Relaxed structures: P21/c Ba2TiO4(001) on P-3m1 Sm2O2S(01-11)

2 cells of Ba2TiO4(001) on 3 of Sm2O2S(01-11), with [110] along [10-1-1]; the film is strained by −1.8% and −4.2% in the plane and +2.9% along its normal. The learned potential PET-MAD placed the film on the substrate, for up to three pairs of terminations. DFT then relaxed up to 6 Å on each side of the interface, with the rest of the substrate held and the rest of the film rigid, and the same atoms of each slab alone.

The interface (32 Ba, 100 O, 18 S, 36 Sm and 16 Ti atoms), relaxed in r2SCAN+rVV10:
202
Lattice="5.8379 7.5179 0 -5.8379 7.5179 0 0 0 51.2" pbc="T T F"
O 0 3.267 6.606
O -1.946 10.785 6.606
O 1.946 10.785 6.606
S -1.944 7.441 7.147
S 1.947 7.441 7.147
Sm -3.893 9.815 7.146
Sm -0.001 9.815 7.146
Sm 3.89 9.815 7.146
S 0.001 14.959 7.147
Sm -3.893 5.283 7.537
Sm -0.001 5.283 7.537
Sm 3.891 5.283 7.537
O -1.946 4.319 8.212
O 1.946 4.319 8.212
O 0 11.837 8.212
O -3.89 9.247 9.304
O 0.002 9.246 9.304
O 3.894 9.246 9.304
Sm 0 0.71 9.953
Sm -1.946 8.228 9.953
Sm 1.946 8.228 9.953
S -3.893 6.01 10.185
S -0.002 6.01 10.185
S 3.89 6.01 10.185
Sm -1.944 3.784 10.352
Sm 1.947 3.784 10.352
Sm 0.002 11.302 10.352
O 0.002 2.792 11.008
O -1.944 10.31 11.008
O 1.948 10.31 11.008
O 0 0.251 12.157
O -1.946 7.769 12.157
O 1.946 7.769 12.157
Sm -3.892 6.726 12.891
Sm 0 6.726 12.891
Sm 3.892 6.726 12.891
S -1.946 4.533 13.049
S 1.946 4.533 13.049
S 0 12.051 13.049
Sm 0 2.341 13.206
Sm -1.946 9.859 13.206
Sm 1.946 9.859 13.206
O -3.892 8.816 13.94
O 0 8.816 13.94
O 3.892 8.816 13.94
O -3.892 6.258 15.17
O 0 6.258 15.17
O 3.892 6.258 15.17
Sm -1.946 5.215 15.904
Sm 1.946 5.215 15.904
Sm 0 12.733 15.904
S 0 3.022 16.061
S -1.946 10.54 16.061
S 1.946 10.54 16.061
Sm -3.892 8.347 16.218
Sm 0 8.347 16.218
Sm 3.892 8.347 16.218
O -1.946 7.305 16.952
O 1.946 7.305 16.952
O 0 14.823 16.952
O -1.947 4.721 18.171
O 1.963 4.732 18.177
O -0.007 12.256 18.172
Sm 0.002 3.66 18.911
Sm -1.936 11.184 18.907
Sm 1.94 11.189 18.908
S -3.893 9.037 19.104
S 0.018 9.032 19.108
S 3.883 9.036 19.123
Sm -1.936 6.84 19.177
Sm 1.963 6.852 19.223
Sm -0.017 14.38 19.207
O -3.906 5.801 19.887
O 0.018 5.777 19.885
O 3.901 5.768 19.946
O -0.028 3.25 21.243
O -1.911 10.75 21.241
O 1.934 10.801 21.247
S -1.911 7.604 21.88
S -0.011 0.099 22.069
Sm 0.024 5.347 22.07
Sm 3.89 5.277 22.133
Sm -3.911 5.44 22.08
S 1.975 7.521 22.132
Sm -3.861 9.775 22.101
Sm 0.029 9.805 22.181
Sm 3.816 9.914 22.195
O -1.972 4.604 22.932
O 1.925 4.407 22.969
O 0.051 11.995 23.018
O -3.176 9.367 24.331
O 2.971 9.448 24.447
O 0.016 9.244 24.532
Ba -1.634 7.128 24.767
Ba 4.489 7.252 24.789
O -0.079 1.986 25.257
Ti 1.569 8.74 25.35
Ba 1.626 4.432 25.649
O -4.332 6.986 25.604
Ti -4.313 8.802 25.607
Ba 1.314 11.927 25.568
O 1.77 6.991 25.703
O -1.631 12.364 25.973
O -1.949 4.849 26.117
O 1.601 9.566 27.022
O -3.818 9.515 27.235
Ba -1.42 2.397 27.402
O -1.082 7.349 27.37
O 4.676 7.37 27.448
Ba -1.209 9.837 27.512
Ti -1.355 13.102 27.608
Ti -1.401 5.586 27.651
O 0.151 4.75 28.062
O 0.197 12.34 28.124
Ba 1.445 7.271 28.633
Ba -4.434 7.288 28.735
O 3.152 5.216 28.756
O -2.659 5.318 28.913
Ba 1.585 3.514 29.915
Ba 1.585 11.032 29.915
O -0.17 1.475 29.99
O -0.17 8.993 29.99
O -2.981 8.611 30.542
O 2.857 8.611 30.542
O 0.995 5.911 31.248
Ba -1.642 6.139 31.176
Ba 4.196 6.139 31.176
Ti -1.478 9.392 31.157
Ti 4.359 9.392 31.157
O 0.995 13.429 31.248
O -1.699 3.646 31.3
O -1.699 11.164 31.3
O 1.48 3.372 32.757
O -1.221 8.624 32.811
O 4.617 8.624 32.811
O 1.48 10.89 32.757
Ti 1.252 5.143 32.901
Ba -4.423 8.396 32.886
Ba 1.415 8.396 32.886
Ti 1.252 12.661 32.901
O -3.089 5.929 33.523
O 2.748 5.929 33.523
Ba -1.81 3.501 34.143
O -0.062 5.539 34.062
Ba -1.81 11.019 34.143
O -0.062 13.057 34.062
Ba -1.634 7.26 35.307
Ba 4.203 7.26 35.307
O -3.388 9.299 35.38
O 2.45 9.299 35.38
O -0.36 2.161 35.932
O -0.36 9.679 35.932
Ti -4.695 8.9 36.549
Ti 1.143 8.9 36.549
Ba 0.975 4.635 36.566
O -2.223 4.862 36.638
O 3.615 4.862 36.638
Ba 0.975 12.152 36.566
O -4.92 7.128 36.693
O 0.918 7.128 36.693
O -1.742 7.404 38.145
O 4.095 7.404 38.145
O 1.397 2.153 38.201
O 1.397 9.671 38.201
Ba -1.803 2.381 38.275
Ti -1.968 5.632 38.291
Ti 3.87 5.632 38.291
Ba -1.803 9.898 38.275
O -0.47 4.849 38.914
O -0.47 12.367 38.914
O -3.28 5.235 39.453
O 2.558 5.235 39.453
Ba -5.031 7.273 39.534
Ba 0.807 7.273 39.534
Ba 0.993 3.514 40.657
Ba 0.993 11.031 40.657
O -0.78 1.486 40.879
O -0.78 9.004 40.879
O -3.635 8.664 41.417
O 2.203 8.664 41.417
O 0.55 5.769 41.927
O 0.55 13.287 41.927
Ba -2.184 6.254 42.047
Ba 3.654 6.254 42.047
Ti -2.126 9.492 41.995
Ti 3.712 9.492 41.995
O -2.38 3.751 42.127
O -2.38 11.269 42.127
Ti 0.682 5.093 43.645
Ti 0.682 12.611 43.645
Ba -5.077 8.295 43.684
Ba 0.761 8.295 43.684
O -1.847 8.911 43.674
O 3.991 8.911 43.674
O 0.884 3.296 43.935
O 0.884 10.814 43.935
O -3.716 5.928 44.291
O 2.122 5.928 44.291
O -0.806 5.733 44.373
O -0.806 13.251 44.373
Ba -2.315 3.787 44.835
Ba -2.315 11.305 44.835

The strained slab of P21/c Ba2TiO4(001) alone (32 Ba, 64 O and 16 Ti atoms), relaxed in r2SCAN+rVV10:
112
Lattice="5.8379 7.5179 0 -5.8379 7.5179 0 0 0 33.6" pbc="T T F"
Ba -1.113 7.629 6.711
Ba 4.732 7.633 6.704
O -2.606 9.612 7.138
O 3.23 9.606 7.133
O 0.297 2.274 7.247
O 0.295 9.79 7.249
O -4.272 7.166 7.551
O 1.555 7.164 7.558
Ba 1.684 4.633 7.896
O -1.549 5.239 7.86
Ti -4.088 8.958 7.872
Ti 1.748 8.956 7.872
Ba 1.679 12.15 7.888
O -1.542 12.763 7.851
O -1.02 7.59 9.399
O 4.824 7.591 9.395
Ba -1.217 2.574 9.49
Ti -1.281 5.815 9.54
Ba -1.217 10.091 9.494
Ti -1.277 13.334 9.534
O -3.956 9.62 9.602
O 1.883 9.619 9.601
O 0.224 4.987 10.129
O 0.226 12.504 10.124
O -2.647 5.334 10.635
O 3.19 5.331 10.621
Ba -4.394 7.371 10.876
Ba 1.444 7.37 10.876
Ba 1.623 3.61 11.997
Ba 1.623 11.127 11.997
O -0.131 1.57 12.071
O -0.131 9.088 12.071
O -2.942 8.706 12.623
O 2.896 8.706 12.623
Ti -1.44 1.97 13.239
Ti -1.44 9.488 13.239
O 1.034 6.006 13.329
Ba -1.603 6.235 13.258
Ba 4.235 6.235 13.258
O 1.034 13.524 13.329
O -1.661 3.741 13.382
O -1.661 11.259 13.382
O 1.519 3.468 14.838
O 1.519 10.986 14.838
O -1.183 8.72 14.892
O 4.655 8.72 14.892
Ti 1.29 5.239 14.982
Ba -4.384 8.491 14.968
Ba 1.454 8.491 14.968
Ti 1.29 12.757 14.982
O -3.051 6.025 15.604
O 2.787 6.025 15.604
O -0.023 5.635 16.144
O -0.023 13.152 16.144
Ba -1.771 3.597 16.225
Ba -1.771 11.115 16.225
Ba -1.596 7.356 17.388
Ba 4.242 7.356 17.388
O -3.349 9.395 17.461
O 2.489 9.395 17.461
O -0.322 2.256 18.013
O -0.322 9.774 18.013
Ba 1.013 4.73 18.648
Ti -4.656 8.996 18.63
Ti 1.181 8.996 18.63
Ba 1.014 12.248 18.648
O -2.184 4.958 18.72
O 3.654 4.958 18.72
O -4.881 7.224 18.775
O 0.957 7.224 18.775
O -1.704 7.5 20.227
O 4.134 7.5 20.227
O 1.436 2.249 20.282
O 1.436 9.767 20.282
Ba -1.764 2.476 20.357
Ti -1.929 5.728 20.372
Ti 3.909 5.728 20.372
Ba -1.764 9.994 20.357
O -0.431 4.945 20.995
O -0.431 12.463 20.995
O -3.241 5.331 21.535
O 2.597 5.331 21.535
Ba -4.992 7.368 21.615
Ba 0.846 7.368 21.615
Ba 1.032 3.609 22.739
Ba 1.032 11.127 22.739
O -0.742 1.581 22.961
O -0.742 9.099 22.961
O -3.597 8.76 23.499
O 2.241 8.76 23.499
O 0.589 5.865 24.008
O 0.589 13.383 24.008
Ba -2.145 6.35 24.128
Ba 3.692 6.35 24.128
Ti -2.087 9.588 24.077
Ti 3.751 9.588 24.077
O -2.342 3.847 24.209
O -2.342 11.365 24.209
Ti 0.721 5.189 25.727
Ti 0.721 12.707 25.727
Ba -5.038 8.391 25.765
Ba 0.8 8.391 25.765
O -1.808 9.007 25.755
O 4.03 9.007 25.755
O 0.923 3.392 26.016
O 0.923 10.91 26.016
O -3.677 6.024 26.372
O 2.161 6.024 26.372
O -0.768 5.829 26.454
O -0.768 13.347 26.454
Ba -2.277 3.883 26.916
Ba -2.277 11.401 26.916
